Relaxed structures from a DFT study of SiF2CH3 adsorbed on Si-terminated hexagonal MoSi2(10-11)

They can include metastable forms and reference structures, such as a clean host or a free molecule. Learned potentials proposed many of the starting structures, and made any amorphous part.

A slab (CF2H3Mo18Si43), relaxed in rev-vdW-DF2 with the first 27 atoms held:
67
Lattice="10.3614 0 0 -1.1248 10.3002 0 0 0 25" pbc="T T F"
Si 4.466 0.665 6
Si 9.451 2.389 6.018
Si 7.545 4.098 6
Si 2.169 5.822 6.018
Si 0.262 7.532 6
Si 5.248 9.255 6.018
Si 1.502 1.751 6.596
Si 4.58 5.184 6.596
Si 7.659 8.617 6.596
Si 7.383 1.099 7.139
Mo 5.476 2.832 7.148
Si 0.1 4.532 7.139
Mo 8.555 6.265 7.148
Si 3.179 7.965 7.139
Mo 1.273 9.699 7.148
Mo 9.818 0.487 7.717
Mo 2.536 3.92 7.717
Mo 5.614 7.354 7.717
Si 3.408 1.566 8.296
Mo 8.417 3.292 8.287
Si 6.487 4.999 8.296
Mo 1.134 6.726 8.287
Si -0.796 8.433 8.296
Mo 4.213 10.159 8.287
Si 0.491 2.657 8.839
Si 3.57 6.09 8.839
Si 6.649 9.524 8.839
Si 7.538 7.253 9.346
Si 1.388 0.367 9.374
Si 6.367 2.102 9.418
Si 4.47 3.803 9.373
Si 9.447 5.522 9.431
Si 2.152 8.972 9.42
Si 8.772 1.48 10.084
Si 1.492 4.911 10.081
Si 4.562 8.341 10.071
Mo 2.344 2.552 10.473
Mo 5.452 5.985 10.495
Mo 8.502 9.416 10.473
Si 4.264 0.827 10.571
Si 7.349 4.267 10.598
Si 0.064 7.674 10.649
Mo 2.527 7.071 11.123
Mo 6.697 0.202 11.169
Mo 9.789 3.622 11.181
Mo 5.242 3.03 11.608
Mo 8.316 6.499 11.635
Mo 1.059 9.909 11.609
Si 0.316 1.266 11.844
Si 3.333 4.696 11.847
Si 6.468 8.175 11.829
Si 7.659 2.396 12.222
Si 3.454 9.293 12.228
Si 0.327 5.812 12.348
Si 8.749 0.051 12.821
Si 3.222 1.719 12.817
Si 1.485 3.398 12.829
Si 4.529 6.971 12.775
Si 9.348 8.674 12.831
Si 5.978 5.066 12.895
F 0.731 6.178 13.9
Si 7.986 5.945 14.035
F 8.667 4.62 14.696
H 6.991 7.867 15.266
C 7.619 7.005 15.529
H 8.568 7.378 15.947
H 7.116 6.405 16.301

A slab (CF2H3Mo18Si43), relaxed in rev-vdW-DF2 with the first 27 atoms held:
67
Lattice="10.3614 0 0 -1.1248 10.3002 0 0 0 25" pbc="T T F"
Si 4.466 0.665 6
Si 9.451 2.389 6.018
Si 7.545 4.098 6
Si 2.169 5.822 6.018
Si 0.262 7.532 6
Si 5.248 9.255 6.018
Si 1.502 1.751 6.596
Si 4.58 5.184 6.596
Si 7.659 8.617 6.596
Si 7.383 1.099 7.139
Mo 5.476 2.832 7.148
Si 0.1 4.532 7.139
Mo 8.555 6.265 7.148
Si 3.179 7.965 7.139
Mo 1.273 9.699 7.148
Mo 9.818 0.487 7.717
Mo 2.536 3.92 7.717
Mo 5.614 7.354 7.717
Si 3.408 1.566 8.296
Mo 8.417 3.292 8.287
Si 6.487 4.999 8.296
Mo 1.134 6.726 8.287
Si -0.796 8.433 8.296
Mo 4.213 10.159 8.287
Si 0.491 2.657 8.839
Si 3.57 6.09 8.839
Si 6.649 9.524 8.839
Si 1.388 0.371 9.377
Si 6.364 2.109 9.425
Si 4.468 3.805 9.373
Si 9.441 5.523 9.425
Si 7.547 7.24 9.383
Si 2.169 8.975 9.428
Si 8.768 1.483 10.067
Si 1.49 4.909 10.082
Si 4.564 8.341 10.076
Mo 2.346 2.558 10.476
Mo 5.42 5.986 10.478
Si 0.092 7.679 10.533
Mo 8.489 9.42 10.534
Si 4.272 0.839 10.583
Si 7.357 4.263 10.587
Mo 6.686 0.195 11.158
Mo 9.784 3.625 11.18
Mo 2.508 7.056 11.185
Mo 5.262 3.051 11.607
Mo 8.345 6.469 11.619
Mo 1.071 9.913 11.613
Si 0.329 1.282 11.833
Si 3.394 4.704 11.827
Si 6.448 8.123 11.825
Si 7.651 2.394 12.241
Si 0.397 5.819 12.232
Si 3.474 9.276 12.229
Si 8.719 0.097 12.749
Si -0.782 8.459 12.727
Si 3.237 1.738 12.825
Si 1.493 3.441 12.838
Si 6.304 5.153 12.817
Si 4.58 6.874 12.836
Si 7.682 10.004 15.09
H 7.686 7.561 15.46
H 6.032 8.219 15.475
F 10.287 0.013 15.633
F 7.882 0.898 15.655
C 7.068 8.407 15.794
H 7.095 8.46 16.893

A slab (CF2H3Mo18Si43), relaxed in rev-vdW-DF2 with the first 27 atoms held:
67
Lattice="10.3614 0 0 -1.1248 10.3002 0 0 0 25" pbc="T T F"
Si 4.466 0.665 6
Si 9.451 2.389 6.018
Si 7.545 4.098 6
Si 2.169 5.822 6.018
Si 0.262 7.532 6
Si 5.248 9.255 6.018
Si 1.502 1.751 6.596
Si 4.58 5.184 6.596
Si 7.659 8.617 6.596
Si 7.383 1.099 7.139
Mo 5.476 2.832 7.148
Si 0.1 4.532 7.139
Mo 8.555 6.265 7.148
Si 3.179 7.965 7.139
Mo 1.273 9.699 7.148
Mo 9.818 0.487 7.717
Mo 2.536 3.92 7.717
Mo 5.614 7.354 7.717
Si 3.408 1.566 8.296
Mo 8.417 3.292 8.287
Si 6.487 4.999 8.296
Mo 1.134 6.726 8.287
Si -0.796 8.433 8.296
Mo 4.213 10.159 8.287
Si 0.491 2.657 8.839
Si 3.57 6.09 8.839
Si 6.649 9.524 8.839
Si 1.373 0.376 9.384
Si 6.365 2.1 9.433
Si 4.472 3.802 9.377
Si 9.445 5.534 9.425
Si 7.556 7.237 9.372
Si 2.168 8.972 9.434
Si 4.583 8.334 10.048
Si 8.773 1.481 10.087
Si 1.492 4.905 10.075
Mo 2.342 2.549 10.475
Mo 5.428 5.988 10.482
Mo 8.515 9.424 10.472
Si 4.272 0.841 10.618
Si 7.353 4.268 10.586
Si 0.078 7.706 10.59
Mo 6.72 0.179 11.174
Mo 9.782 3.625 11.177
Mo 2.501 7.052 11.15
Mo 5.262 3.054 11.619
Mo 8.345 6.482 11.615
Mo 1.077 9.905 11.701
Si 6.47 8.13 11.819
Si 0.33 1.289 11.851
Si 3.392 4.711 11.852
Si 7.659 2.411 12.235
Si 0.392 5.825 12.206
Si 3.515 9.21 12.181
Si 8.79 0.047 12.828
Si 3.208 1.808 12.83
Si 1.491 3.484 12.831
Si 6.314 5.174 12.833
Si 4.563 6.872 12.846
Si 9.286 8.587 12.793
Si 1.381 9.45 14.28
H 1.862 7.034 14.734
F 2.941 9.836 14.713
F 1.645 0.196 15.176
H 0.188 7.433 15.208
C 1.22 7.809 15.176
H 1.556 7.982 16.212

A slab (CF2H3Mo18Si43), relaxed in rev-vdW-DF2 with the first 27 atoms held:
67
Lattice="10.3614 0 0 -1.1248 10.3002 0 0 0 25" pbc="T T F"
Si 4.466 0.665 6
Si 9.451 2.389 6.018
Si 7.545 4.098 6
Si 2.169 5.822 6.018
Si 0.262 7.532 6
Si 5.248 9.255 6.018
Si 1.502 1.751 6.596
Si 4.58 5.184 6.596
Si 7.659 8.617 6.596
Si 7.383 1.099 7.139
Mo 5.476 2.832 7.148
Si 0.1 4.532 7.139
Mo 8.555 6.265 7.148
Si 3.179 7.965 7.139
Mo 1.273 9.699 7.148
Mo 9.818 0.487 7.717
Mo 2.536 3.92 7.717
Mo 5.614 7.354 7.717
Si 3.408 1.566 8.296
Mo 8.417 3.292 8.287
Si 6.487 4.999 8.296
Mo 1.134 6.726 8.287
Si -0.796 8.433 8.296
Mo 4.213 10.159 8.287
Si 0.491 2.657 8.839
Si 3.57 6.09 8.839
Si 6.649 9.524 8.839
Si 4.46 3.82 9.347
Si 1.391 0.37 9.372
Si 6.369 2.088 9.431
Si 9.433 5.54 9.419
Si 7.544 7.234 9.374
Si 2.163 8.97 9.418
Si 8.774 1.478 10.083
Si 1.48 4.908 10.068
Si 4.568 8.348 10.086
Mo 2.372 2.553 10.493
Mo 5.423 5.984 10.475
Mo 8.5 9.419 10.474
Si 4.271 0.837 10.598
Si 0.061 7.695 10.572
Si 7.344 4.243 10.65
Mo 9.807 3.64 11.118
Mo 6.708 0.191 11.188
Mo 2.495 7.072 11.171
Mo 5.229 3.072 11.637
Mo 8.344 6.475 11.609
Mo 1.039 9.899 11.608
Si 0.255 1.265 11.846
Si 3.377 4.745 11.816
Si 6.472 8.131 11.845
Si 0.378 5.856 12.229
Si 3.456 9.269 12.222
Si 7.602 2.377 12.336
Si 1.444 3.533 12.774
Si 6.276 5.251 12.84
Si 4.549 6.917 12.827
Si 9.384 8.582 12.815
Si 7.649 10.262 12.828
Si 2.909 1.637 12.893
F 8.041 2.748 13.878
Si 4.835 2.662 14.056
H 5.924 0.533 14.768
F 4.263 3.831 15.035
C 5.585 1.451 15.268
H 6.452 1.923 15.756
H 4.846 1.198 16.041
